Relaxed structures: amorphous Ge43Sn13Te39Se5

A learned potential made each cell by melting and quenching, and DFT then relaxed it at 0 K.

A cell of the glass, with its volume free (43 Ge, 5 Se, 13 Sn and 39 Te atoms), relaxed in r2SCAN+rVV10:
100
Lattice="14.3804 0 0 0 14.3804 0 0 0 14.3804" pbc="T T T"
Ge 6.819 2.832 0.082
Ge 5.004 7.483 0.459
Sn 8.3 12.557 1.036
Te 1.466 3.829 1.098
Ge 9.693 5.959 1.102
Te 2.528 8.2 1.126
Te 9.099 8.652 1.106
Ge 12.259 6.363 1.231
Te 5.282 5 1.359
Te 11.118 12.357 1.679
Sn 13.726 0.092 1.775
Se 11.953 2.437 1.878
Ge 13.409 4.3 2.043
Ge 6.695 8.267 2.185
Te 1.379 12.182 2.3
Te 4.351 0.074 2.403
Ge 6.357 1.813 2.492
Sn 3.019 5.722 3.043
Te 6.029 10.71 3.011
Te 13.211 8.103 3.064
Te 8.196 0.098 3.345
Te 9.26 4.06 3.397
Sn 10.574 10.116 3.409
Sn 2.007 1.443 3.485
Ge 0.681 6.517 4.244
Sn 3.259 9.989 4.281
Se 13.833 4.401 4.434
Ge 6.713 7.246 4.529
Se 13.088 14.317 4.549
Ge 5.699 3.076 4.56
Se 3.319 3.508 4.672
Ge 0.619 12.733 4.677
Ge 8.171 10.701 4.757
Sn 10.847 1.892 4.897
Sn 5.725 13.414 4.928
Ge 7.365 4.9 5.016
Te 4.223 7.244 5.227
Sn 11.436 5.962 5.305
Te 0.288 10.439 5.877
Te 2.182 14.35 6.125
Ge 7.216 8.934 6.345
Te 11.127 11.439 6.459
Ge 8.646 12.455 6.585
Te 5.434 1.474 6.721
Te 4.353 11.105 6.735
Ge 0.824 6.764 6.769
Ge 9.438 0.466 6.892
Te 9.569 7.915 6.998
Sn 13.947 1.11 7.087
Te 11.416 3.632 7.158
Ge 7.877 4.472 7.415
Te 12.847 7.68 7.408
Ge 7.744 2.013 7.847
Te 1.381 4.493 7.883
Ge 1.944 10.969 8.031
Ge 12.647 13.054 7.988
Te 5.37 5.088 8.256
Te 2.381 8.219 8.379
Ge 5.922 7.936 8.64
Ge 9.641 5.678 8.76
Te 7.498 11.467 8.821
Te 10.723 0.088 9.261
Sn 10.547 9.896 9.322
Ge 2.785 2.189 9.419
Ge 12.414 5.867 9.529
Te 13.454 11.228 9.805
Te 4.197 14.222 9.757
Te 0.337 1.389 10.241
Sn 0.903 6.374 10.19
Ge 7.399 2.175 10.278
Te 8.054 7.436 10.259
Ge 1.591 13.076 10.444
Ge 8.847 12.921 10.518
Ge 5.849 4.039 10.651
Te 9.656 3.444 10.836
Ge 5.181 9.197 10.959
Te 11.423 7.739 11.256
Ge 3.599 3.439 11.449
Te 2.917 10.463 11.545
Ge 7.292 0.115 11.656
Ge 13.937 8.467 11.915
Ge 2.875 5.759 12.045
Ge 6.928 5.793 12.02
Te 9.901 11.169 12.194
Ge 12.455 11.832 12.239
Te 13.359 4.286 12.3
Ge 4.931 13.875 12.262
Ge 4.906 7.162 12.4
Te 6.631 10.451 12.826
Te 12.287 0.033 12.931
Se 1.588 13.236 12.905
Ge 0.461 1.012 13.027
Ge 8.664 4.485 13.34
Te 4.35 1.841 13.468
Sn 11.124 2.806 13.563
Ge 13.601 6.595 13.555
Ge 4.272 11.679 13.575
Te 8.57 0.708 13.859
Te 13.38 10.127 13.978
Ge 1.553 6.112 14.104

A cell of the glass, with its volume free (43 Ge, 5 Se, 13 Sn and 39 Te atoms), relaxed in r2SCAN+rVV10:
100
Lattice="14.4399 0 0 0 14.4399 0 0 0 14.4399" pbc="T T T"
Ge 0.026 3.004 0.017
Te 8.264 13.125 0.069
Ge 2.909 11.214 0.197
Te 11.012 5.257 0.352
Ge 5.636 12.392 0.373
Te 1.188 7.094 0.644
Te 5.185 7.975 0.613
Sn 7.395 5.964 1.11
Te 7.565 2.335 1.234
Se 11.56 0.939 1.293
Ge 12.11 10.692 1.536
Te 3.513 4.2 1.927
Te 8.894 8.42 1.881
Ge 13.602 8.734 1.996
Ge 1.039 3.229 2.284
Ge 12.21 6.656 2.271
Sn 6.457 10.194 2.264
Sn 10.351 3.132 2.371
Ge 3.217 7.836 2.409
Ge 8.487 14.396 2.414
Ge 4.599 1.126 2.702
Te 2.561 10.38 2.715
Ge 13.985 5.073 3.024
Ge 12.91 0.592 3.438
Te 13.166 12.23 3.458
Te 6.154 13.539 3.508
Te 2.277 14.286 3.62
Te 7.029 5.53 4.026
Ge 10.58 6.188 4.164
Te 8.93 11.264 4.22
Sn 3.988 5.922 4.353
Sn 7.825 2.733 4.521
Ge 14.03 8.608 4.545
Ge 1.846 2.364 4.559
Te 12.211 3.92 4.688
Ge 8.507 8.572 4.672
Te 5.702 9.052 4.875
Te 10.606 0.399 5.006
Te 0.838 6.276 4.96
Te 4.933 2.504 5.172
Ge 3.677 12.756 5.408
Te 11.652 8.18 5.654
Sn 11.321 11.988 5.783
Sn 6.602 11.568 6.162
Ge 0.706 9.758 6.536
Ge 0.487 1.686 6.567
Ge 4.365 0.404 6.718
Ge 1.583 12.104 6.762
Te 13.881 13.665 6.891
Ge 9.288 5.968 7.161
Ge 11.229 1.713 7.278
Te 8.979 3.193 7.327
Te 2.588 8.049 7.511
Ge 13.234 3.186 7.674
Sn 13.35 6.224 7.941
Te 6.66 14.435 7.946
Ge 2.496 1.41 8.025
Te 6.705 5.799 8.086
Te 8.267 9.957 8.222
Te 13.169 9.619 8.374
Te 3.129 3.86 8.811
Te 4.417 11.001 8.914
Te 10.514 14.403 9.078
Ge 2.014 11.967 9.173
Te 10.826 5.935 9.516
Sn 6.234 8.262 9.578
Sn 12.865 12.891 9.843
Ge 6.139 1.838 9.866
Ge 2.326 14.304 9.948
Ge 13.716 2.429 10.042
Ge 1.744 8.13 10
Ge 8.429 11.922 10.127
Sn 7.987 4.073 10.217
Ge 0.463 10.248 10.237
Ge 10.465 8.536 10.392
Ge 1.174 3.984 10.527
Se 0.239 6.254 10.598
Ge 5.921 12.411 10.555
Ge 4.615 0.088 10.976
Se 0.238 0.394 11.132
Te 8.159 0.983 11.54
Te 8.19 7.732 11.812
Se 3.339 8.244 11.778
Te 11.94 2.818 11.96
Ge 8.089 10.369 12.163
Te 5.905 4.359 12.449
Ge 14.03 9.843 12.523
Te 11.433 12.793 12.558
Se 5.739 10.933 12.665
Te 2.153 3.112 12.83
Te 11.874 8.339 12.778
Ge 6.535 1.975 13.318
Ge 13.26 4.901 13.277
Ge 1.796 9.168 13.485
Te 4.426 0.336 13.621
Sn 3.475 5.649 13.723
Ge 13.272 0.89 13.803
Ge 13.343 11.681 13.985
Sn 9.906 10.669 14.192
Te 0.965 13.196 14.369

A cell of the glass, with its volume free (43 Ge, 5 Se, 13 Sn and 39 Te atoms), relaxed in r2SCAN+rVV10:
100
Lattice="14.3756 0 0 0 14.3756 0 0 0 14.3756" pbc="T T T"
Te 0.864 4.628 0.113
Te 2.501 12.216 0.134
Ge 3.52 5.817 0.2
Ge 6.238 3.07 0.37
Te 6.16 9.934 0.356
Se 0.163 8.821 0.545
Sn 12.335 3.31 0.792
Te 9.173 12.273 0.841
Sn 3.157 9.361 1.033
Te 4.358 1.329 1.196
Te 6.383 6.345 1.371
Te 10.736 8.211 1.542
Te 11.01 1.104 1.986
Te 0.647 1.364 2.355
Se 3.083 6.654 2.612
Ge 1.115 5.343 2.655
Ge 5.764 8.652 2.762
Ge 13.026 8.966 2.858
Sn 1.645 12.591 2.958
Ge 11.85 4.891 3.058
Te 5.593 12.209 3.208
Ge 4.247 2.829 3.35
Ge 5.992 4.669 3.425
Ge 9.55 5.851 3.421
Te 13.163 12.412 3.363
Ge 13.556 6.569 3.505
Te 8.263 3.34 3.574
Ge 1.842 3.242 3.778
Te 8.274 9.045 3.934
Te 1.781 9.815 3.941
Ge 12.886 0.806 4.003
Ge 3.711 13.438 4.613
Te 9.386 13.129 4.652
Se 11.976 3.288 4.881
Ge 7.412 11.383 4.947
Ge 5.039 1.181 5.034
Ge 11.73 9.567 5.582
Te 5.702 6.04 5.665
Ge 13.893 6.422 5.939
Ge 13.181 11.579 5.868
Sn 7.557 0.74 5.965
Ge 1.516 3.178 6.236
Te 10.083 6.137 6.186
Ge 7.846 7.672 6.262
Ge 1.061 10.728 6.328
Te 4.579 9.921 6.398
Ge 13.606 4.075 6.463
Te 2.017 6.921 6.462
Ge 3.051 12.131 6.622
Sn 8.187 3.793 6.666
Te 1.146 0.725 7.04
Ge 12.93 8.211 7.3
Ge 6.903 10.987 7.386
Ge 9.814 12.975 7.418
Te 12.396 13.514 7.373
Te 9.964 10.292 7.5
Te 4.918 2.081 7.608
Ge 3.305 4.444 7.614
Ge 6.239 13.434 7.749
Ge 1.029 8.899 8.095
Te 10.318 2.191 8.222
Ge 12.674 3.212 8.549
Ge 3.537 9.077 8.736
Sn 3.657 13.794 8.691
Ge 7.184 8.782 8.79
Te 5.14 7.039 9.251
Ge 11.64 7.492 9.294
Sn 0.203 1.671 9.721
Ge 9.158 7.503 9.825
Te 7.649 14.15 9.85
Te 1.92 4.013 10.012
Se 8.248 5.265 10.055
Te 12.422 5.161 10.377
Te 4 11.072 10.465
Te 0.454 12.967 10.542
Ge 0.742 10.302 10.805
Ge 6.071 1.822 10.858
Ge 6.456 10.094 10.851
Te 12.571 9.297 11.117
Sn 10.098 3.375 11.155
Te 10.138 12.024 11.305
Te 3.958 0.318 11.603
Ge 7.541 12.195 11.67
Te 12.951 1.937 12.399
Ge 2.524 2.57 12.355
Te 9.24 8.248 12.417
Te 4.82 4.101 12.599
Ge 5.951 8.298 12.596
Sn 7.431 5.865 12.74
Sn 14.31 7.114 12.754
Te 3.229 7.932 12.781
Ge 0.393 14.302 12.982
Te 7.71 1.442 13.112
Ge 0.455 10.763 13.398
Sn 10.566 14.244 13.475
Sn 11.441 6.752 13.623
Ge 10.797 10.716 13.617
Se 10.146 4.495 13.961
Sn 6.611 13.138 14.115
Te 13.024 12.546 14.26

A cell of the glass, with its volume free (43 Ge, 5 Se, 13 Sn and 39 Te atoms), relaxed in r2SCAN+rVV10:
100
Lattice="14.3221 0 0 0 14.3221 0 0 0 14.3221" pbc="T T T"
Te 9.137 12.409 0.121
Se 13.122 13.46 0.078
Ge 10.956 5.88 0.249
Ge 3.767 5.89 0.33
Te 8.002 1.472 0.593
Ge 13.86 9.319 0.672
Ge 5.758 11.1 0.755
Ge 4.706 13.327 0.767
Ge 7.146 7.613 0.889
Te 0.454 2.684 0.976
Ge 4.594 3.619 1.223
Te 8.4 5.25 1.321
Ge 0.417 11.992 1.336
Se 11.403 9.117 1.568
Ge 11.336 12.814 1.571
Te 3.729 9.662 1.664
Ge 0.873 6.027 1.859
Ge 4.9 7.319 2.059
Ge 6.231 2.183 2.437
Ge 2.617 2.724 2.473
Sn 7.955 11.018 2.507
Te 12.683 5.337 2.691
Ge 5.044 0.067 2.91
Te 11.136 0.85 2.875
Te 0.599 8.483 3.123
Ge 12.191 10.979 3.117
Ge 13.731 1.56 3.193
Ge 0.64 13.74 3.164
Ge 9.876 3.936 3.638
Ge 2.787 0.532 3.741
Te 2.233 4.802 4.071
Ge 6.692 13.016 4.088
Ge 12.398 7.629 4.184
Ge 7.636 2.904 4.325
Ge 4.601 6.245 4.28
Te 9.461 6.47 4.594
Te 6.656 9.288 4.899
Te 10.151 11.235 4.917
Sn 2.908 11.482 4.952
Se 13.799 12.924 5.148
Sn 13.773 3.686 5.177
Ge 6.221 4.657 5.461
Te 7.807 0.552 5.635
Sn 11.1 13.973 5.644
Ge 5.497 11.562 5.727
Te 11.105 2.99 6.019
Te 3.372 7.554 6.159
Te 3.129 14.161 6.235
Te 13.301 6.459 6.574
Te 4.387 3.233 6.686
Ge 11.889 10.073 6.689
Ge 10.759 5.589 6.762
Ge 7.468 8.346 7.156
Ge 7.251 5.907 7.336
Ge 0.613 13.364 7.414
Te 1.534 10.759 7.501
Te 0.793 2.525 7.572
Ge 3.329 5.497 7.831
Te 10.017 8.519 8.036
Ge 5.913 11.903 8.174
Te 8.566 12.113 8.481
Te 12.283 12.126 8.53
Te 8.493 2.721 8.566
Ge 10.544 0.033 8.711
Ge 9.22 5.373 8.778
Ge 1.006 5.121 8.851
Te 5.783 9.287 8.96
Sn 12.907 1.687 9.141
Ge 5.401 14.157 9.325
Sn 5.696 2.794 9.385
Te 5.505 5.876 9.409
Ge 14.142 9.391 9.56
Te 2.007 7.835 9.848
Te 2.783 14.145 9.921
Te 12.122 4.308 10.044
Sn 3.066 11.162 10.145
Sn 8.639 9.742 10.618
Sn 12.308 7.533 11.047
Te 2.279 4.254 11.099
Ge 8.68 12.535 11.383
Te 10.284 0.341 11.518
Sn 9.623 3.415 11.533
Ge 6.381 13.387 11.515
Se 13.945 1.27 11.627
Sn 12.942 12.774 11.583
Te 0.737 10.634 11.821
Te 9.684 6.683 12.021
Te 11.351 10.179 11.986
Ge 2.2 6.713 12.348
Sn 2.22 1.342 12.441
Ge 13.628 3.804 12.404
Te 5.622 10.923 12.376
Te 5.87 6.632 13.009
Se 4.964 2.662 13.207
Ge 7.339 4.025 13.356
Te 13.91 6.765 13.408
Ge 5.985 0.447 13.536
Te 11.383 3.266 13.972
Te 2.352 12.968 13.985
Sn 9.388 9.468 14.061

A cell of the glass, with its volume free (43 Ge, 5 Se, 13 Sn and 39 Te atoms), relaxed in r2SCAN+rVV10:
100
Lattice="14.3447 0 0 0 14.3447 0 0 0 14.3447" pbc="T T T"
Ge 5.792 3.432 0.103
Te 2.043 5.677 0.133
Te 13.729 8.27 0.34
Te 11.646 11.618 0.392
Ge 4.614 5.551 0.82
Te 4.68 14.026 0.888
Te 9.68 7.646 1.153
Ge 14.003 10.735 1.244
Te 1.594 2.016 1.257
Te 6.523 11.02 1.653
Sn 13.856 0.017 1.769
Ge 6.755 1.718 1.789
Ge 10.48 1.787 1.832
Ge 7.204 8.387 1.799
Ge 9.348 11.156 2.2
Te 8.756 3.751 2.331
Ge 0.5 6.263 2.432
Te 3.185 8.694 2.49
Ge 12.645 4.867 2.626
Te 9.436 13.834 2.94
Ge 4.452 6.364 3.169
Te 2.433 13.033 3.191
Ge 11.062 6.912 3.338
Te 12.489 2.005 3.549
Ge 13.86 10.323 3.701
Te 5.112 2.943 3.763
Ge 0.98 8.276 3.871
Ge 6.824 7.055 3.952
Sn 4.553 10.934 4.044
Te 2.369 5.121 4.278
Ge 11.739 9.158 4.46
Sn 2.674 1.28 4.78
Ge 7.985 0.811 4.883
Ge 9.177 6.182 4.874
Te 9.5 10.537 4.919
Ge 9.133 3.618 5.006
Ge 0.929 11.96 5.053
Te 6.331 13.032 5.358
Sn 11.288 13.043 5.46
Te 13.278 5.518 5.686
Te 6.01 8.844 5.656
Ge 6.713 3.655 5.828
Ge 14.223 2.893 5.894
Ge 1.371 6.981 6.042
Se 0.023 13.861 6.162
Ge 4.548 0.216 6.505
Te 2.854 11.041 6.689
Se 9.361 0.026 6.79
Te 12.855 9.064 6.924
Ge 8.93 6.97 7.202
Ge 6.723 5.763 7.373
Se 12.552 1.956 7.532
Sn 4.372 7.137 7.602
Sn 9.941 2.622 7.728
Te 5.846 2.063 7.771
Te 1.641 3.828 7.845
Ge 6.974 10.956 7.806
Ge 12.541 6.58 8.01
Ge 8.819 9.187 8.33
Ge 3.03 13.902 8.348
Ge 10.388 5.439 8.587
Te 11.592 12.404 8.672
Sn 0.421 12.803 8.693
Ge 2.52 9.301 8.84
Ge 11.202 9.82 8.906
Ge 2.64 1.898 9.378
Se 7.323 4.513 9.372
Te 5.232 9.325 9.4
Sn 13.501 3.349 9.624
Te 7.492 13.061 9.775
Te 14.265 7.166 10.007
Te 0.4 0.829 10.554
Te 10.443 1.835 10.569
Ge 8.4 8.208 10.625
Te 3.827 6.129 10.728
Te 3.829 13.106 10.835
Ge 12.249 8.69 11.011
Ge 2.239 10.953 10.974
Sn 7.499 1.916 11.149
Te 10.429 6.542 11.06
Ge 2.55 3.758 11.216
Sn 10.104 13.166 11.244
Sn 6.64 6.197 11.285
Ge 6.112 11.499 11.479
Te 14.132 11.543 11.844
Te 4.452 2.316 12.441
Te 8.677 10.11 12.404
Sn 1.51 7.996 12.65
Te 7.886 4.312 13.059
Sn 0.037 2.938 13.277
Ge 11.177 9.18 13.54
Te 3.125 10.365 13.512
Te 8.332 0.349 13.627
Ge 2.637 0.369 13.575
Se 12.728 0.722 13.653
Ge 10.823 2.319 13.723
Ge 6.468 12.81 13.724
Te 5.697 7.667 14.057
Ge 1.148 12.169 14.099
Te 12.216 4.747 14.257

A cell of the glass, with its volume free (43 Ge, 5 Se, 13 Sn and 39 Te atoms), relaxed in r2SCAN+rVV10:
100
Lattice="14.3863 0 0 0 14.3863 0 0 0 14.3863" pbc="T T T"
Ge 9.177 1.042 0.306
Ge 3.024 5.24 0.573
Ge 10.658 13.509 0.707
Sn 13.758 9.406 0.798
Te 9.231 11.317 0.769
Ge 9.306 5.042 0.943
Te 13.361 4.96 1.018
Te 7.172 8.252 1.183
Ge 5.406 13.566 1.182
Ge 3.418 9.283 1.26
Ge 13.19 2.325 1.422
Te 5.502 4.668 1.563
Ge 2.28 11.428 1.612
Ge 9.236 2.821 2.045
Te 14.222 11.699 2.463
Ge 1.997 4.297 2.718
Ge 3.493 13.239 2.734
Ge 0.714 2.165 3.11
Ge 11.384 2.227 3.126
Te 9.95 6.492 3.092
Ge 5.802 6.841 3.126
Ge 3.491 7.838 3.244
Te 11.645 13.971 3.197
Te 7.062 14.081 3.204
Te 13.736 7.921 3.423
Ge 12.49 5.489 3.613
Se 7.726 2.998 3.924
Ge 1.532 6.442 3.973
Sn 9.242 12.114 3.991
Ge 5.317 12.264 4.234
Ge 2.305 0.507 4.26
Te 3.804 4.279 4.783
Ge 8.692 4.955 4.94
Se 3.367 9.579 4.955
Te 6.982 10.252 4.958
Sn 0.314 10.469 5.369
Te 14.232 3.018 5.479
Ge 11.686 2.34 5.651
Ge 4.059 1.711 5.776
Sn 6.784 6.618 5.842
Te 11.773 10.993 6.05
Te 0.883 13.434 5.972
Ge 1.773 5.389 6.335
Te 9.032 13.88 6.371
Ge 11.724 14.092 6.378
Ge 10.43 4.312 6.546
Se 4.966 13.084 6.453
Ge 4.549 8.299 6.713
Sn 6.903 1.619 6.957
Te 13.028 7.186 6.986
Te 8.861 8.183 7.144
Ge 6.563 11.454 7.345
Te 5.819 4.675 7.77
Ge 0.352 1.43 7.912
Ge 10.737 6.34 7.993
Te 2.959 2.039 8.215
Te 2.731 7.143 8.243
Te 9.282 2.697 8.381
Se 4.955 9.991 8.441
Te 0.743 10.351 8.5
Ge 12.651 11.231 8.564
Sn 2.4 12.829 8.618
Sn 0.121 5.379 8.693
Ge 8.325 12.405 8.989
Te 12.879 3.097 9.1
Ge 12.244 13.645 9.117
Ge 7.97 4.858 9.433
Te 6.357 14.306 9.484
Te 11.302 9.312 9.803
Sn 6.982 8.191 9.878
Te 0.251 14.177 10.178
Sn 4.046 4.968 10.374
Sn 10.74 5.349 10.678
Se 7.472 10.755 10.929
Ge 8.147 1.408 10.959
Te 13.579 6.067 11.341
Sn 2.317 9.022 11.259
Te 10.675 13.355 11.292
Te 6.648 3.654 11.496
Ge 13.27 8.697 11.652
Te 3.592 11.715 11.914
Te 4.814 7.541 12.006
Te 9.055 7.488 11.965
Ge 9.795 10.255 11.963
Sn 3.372 1.237 12.089
Te 2.32 3.91 12.665
Te 13.859 11.57 12.781
Te 10.657 2.521 12.986
Ge 7.497 0.2 13.084
Ge 13.422 1.717 13.289
Ge 12.401 13.745 13.319
Ge 11.215 5.169 13.734
Sn 6.752 11.965 13.693
Ge 1.829 12.312 13.735
Te 11.584 8.271 13.859
Ge 5.38 9.469 14.001
Ge 7.18 5.903 14.081
Te 1.674 8.05 14.094
Te 5.457 1.483 14.218
Te 1.665 0.444 14.317
